Relaxed structures: Ag(001) on Nb2O5(100) (B-type pentoxide structure)

The metal film is strained to fit the substrate, and the learned potential PET-MAD placed it. DFT then relaxed the substrate's upper half and the film's two nearest planes, with the rest of the film rigid.

The substrate's slab alone (24 Nb and 60 O atoms), relaxed in r2SCAN+rVV10:
84
Lattice="0 5.5486 0 -14.6044 0 0 0 0 30.9285" pbc="T T F"
O -14.441 0.683 5.501
O -9.573 0.683 5.501
O -4.705 0.683 5.501
O -9.897 3.456 5.5
O -5.029 3.456 5.5
O -0.161 3.456 5.5
O -12.056 0.423 6.311
O -7.188 0.423 6.311
O -2.32 0.423 6.311
Nb -10.818 1.837 6.291
Nb -5.95 1.837 6.291
Nb -1.082 1.837 6.291
O -12.282 3.198 6.31
O -7.414 3.198 6.31
O -2.546 3.198 6.31
Nb -13.524 4.612 6.29
Nb -8.656 4.612 6.29
Nb -3.788 4.612 6.29
O -10.239 1.952 8.089
O -5.371 1.952 8.089
O -0.503 1.952 8.089
O -14.101 4.726 8.088
O -9.233 4.726 8.088
O -4.365 4.726 8.088
O -12.447 1.088 9.42
O -7.579 1.088 9.42
O -2.711 1.088 9.42
O -11.893 3.862 9.42
O -7.025 3.862 9.42
O -2.157 3.862 9.42
Nb -10.918 2.398 9.815
Nb -6.05 2.398 9.815
Nb -1.182 2.398 9.815
Nb -13.422 5.172 9.814
Nb -8.554 5.172 9.814
Nb -3.686 5.172 9.814
O -10.087 0.518 10.629
O -5.218 0.518 10.629
O -0.35 0.518 10.629
O -14.254 3.292 10.629
O -9.386 3.292 10.629
O -4.518 3.292 10.629
O -11.823 2.236 11.717
O -6.952 2.231 11.718
O -2.087 2.238 11.717
O -12.517 5.011 11.717
O -7.65 5.005 11.718
O -2.779 5.012 11.717
Nb -10.984 0.357 12.536
Nb -6.122 0.357 12.534
Nb -1.252 0.36 12.531
Nb -13.35 3.134 12.53
Nb -8.482 3.13 12.534
Nb -3.619 3.133 12.535
O -14.327 1.671 12.927
O -9.46 1.664 12.923
O -4.591 1.667 12.929
O -10.011 4.439 12.928
O -5.142 4.44 12.923
O -0.276 4.446 12.929
O -11.66 0.815 14.259
O -6.799 0.772 14.261
O -1.935 0.831 14.255
O -7.8 3.544 14.258
O -12.664 3.59 14.254
O -2.937 3.604 14.256
O -4.948 2.319 15.924
Nb -1.34 0.948 16.043
O -0.141 2.429 16.047
Nb -13.261 3.724 16.042
O -9.658 5.047 15.957
O -14.45 5.206 15.981
Nb -11.101 0.91 16.065
Nb -6.196 0.92 16.054
O -9.811 2.266 16.131
Nb -8.39 3.683 16.056
Nb -3.497 3.694 16.061
O -4.755 5.088 16.156
O -12.344 2.101 16.8
O -7.178 4.835 16.84
O -2.232 4.89 16.805
O -7.397 2.06 16.866
O -2.592 2.114 16.866
O -12.019 4.867 16.88

The substrate's slab alone (24 Nb and 60 O atoms), relaxed in r2SCAN+rVV10:
84
Lattice="0 5.5486 0 -14.6044 0 0 0 0 30.9285" pbc="T T F"
O -14.441 0.683 5.501
O -9.573 0.683 5.501
O -4.705 0.683 5.501
O -9.897 3.456 5.5
O -5.029 3.456 5.5
O -0.161 3.456 5.5
O -12.056 0.423 6.311
O -7.188 0.423 6.311
O -2.32 0.423 6.311
Nb -10.818 1.837 6.291
Nb -5.95 1.837 6.291
Nb -1.082 1.837 6.291
O -12.282 3.198 6.31
O -7.414 3.198 6.31
O -2.546 3.198 6.31
Nb -13.524 4.612 6.29
Nb -8.656 4.612 6.29
Nb -3.788 4.612 6.29
O -10.239 1.952 8.089
O -5.371 1.952 8.089
O -0.503 1.952 8.089
O -14.101 4.726 8.088
O -9.233 4.726 8.088
O -4.365 4.726 8.088
O -12.447 1.088 9.42
O -7.579 1.088 9.42
O -2.711 1.088 9.42
O -11.893 3.862 9.42
O -7.025 3.862 9.42
O -2.157 3.862 9.42
Nb -10.918 2.398 9.815
Nb -6.05 2.398 9.815
Nb -1.182 2.398 9.815
Nb -13.422 5.172 9.814
Nb -8.554 5.172 9.814
Nb -3.686 5.172 9.814
O -10.087 0.518 10.629
O -5.218 0.518 10.629
O -0.35 0.518 10.629
O -14.254 3.292 10.629
O -9.386 3.292 10.629
O -4.518 3.292 10.629
O -11.82 2.234 11.718
O -6.952 2.234 11.718
O -2.084 2.234 11.718
O -12.521 5.008 11.718
O -7.653 5.008 11.718
O -2.784 5.008 11.718
Nb -10.988 0.353 12.532
Nb -6.12 0.353 12.532
Nb -1.251 0.353 12.532
Nb -13.352 3.127 12.534
Nb -8.484 3.127 12.534
Nb -3.616 3.127 12.534
O -14.327 1.663 12.927
O -9.458 1.663 12.927
O -4.59 1.663 12.927
O -10.014 4.437 12.927
O -5.146 4.437 12.927
O -0.278 4.437 12.927
O -11.669 0.798 14.257
O -6.801 0.798 14.257
O -1.933 0.798 14.257
O -12.674 3.573 14.26
O -7.805 3.573 14.26
O -2.937 3.573 14.26
O -9.859 2.329 16.036
O -4.991 2.329 16.036
O -0.123 2.329 16.036
O -14.501 5.1 16.039
O -9.633 5.1 16.039
O -4.764 5.1 16.039
Nb -11.088 0.912 16.055
Nb -6.22 0.912 16.055
Nb -1.352 0.912 16.055
Nb -13.251 3.685 16.059
Nb -8.383 3.685 16.059
Nb -3.515 3.685 16.059
O -12.342 2.067 16.845
O -7.473 2.067 16.845
O -2.605 2.067 16.845
O -12.018 4.843 16.85
O -7.15 4.843 16.85
O -2.282 4.843 16.85

The strained film alone (40 Ag atoms), relaxed in r2SCAN+rVV10:
40
Lattice="0 5.5486 0 -14.6044 0 0 0 0 30.9285" pbc="T T F"
Ag -12.789 2.662 18.965
Ag -9.868 2.662 18.965
Ag -6.947 2.662 18.965
Ag -4.027 2.662 18.965
Ag -1.106 2.662 18.965
Ag -12.789 5.437 18.965
Ag -9.868 5.437 18.965
Ag -6.947 5.437 18.965
Ag -4.027 5.437 18.965
Ag -1.106 5.437 18.965
Ag -14.248 1.274 21.03
Ag -11.328 1.274 21.03
Ag -8.407 1.274 21.03
Ag -5.486 1.274 21.03
Ag -2.565 1.274 21.03
Ag -14.248 4.048 21.03
Ag -11.328 4.048 21.03
Ag -8.407 4.048 21.03
Ag -5.486 4.048 21.03
Ag -2.565 4.048 21.03
Ag -12.788 2.661 23.138
Ag -9.867 2.661 23.138
Ag -6.947 2.661 23.138
Ag -4.026 2.661 23.138
Ag -1.105 2.661 23.138
Ag -12.788 5.436 23.138
Ag -9.867 5.436 23.138
Ag -6.947 5.436 23.138
Ag -4.026 5.436 23.138
Ag -1.105 5.436 23.138
Ag -14.249 1.274 25.176
Ag -11.328 1.274 25.176
Ag -8.407 1.274 25.176
Ag -5.486 1.274 25.176
Ag -2.565 1.274 25.176
Ag -14.249 4.049 25.176
Ag -11.328 4.049 25.176
Ag -8.407 4.049 25.176
Ag -5.486 4.049 25.176
Ag -2.565 4.049 25.176
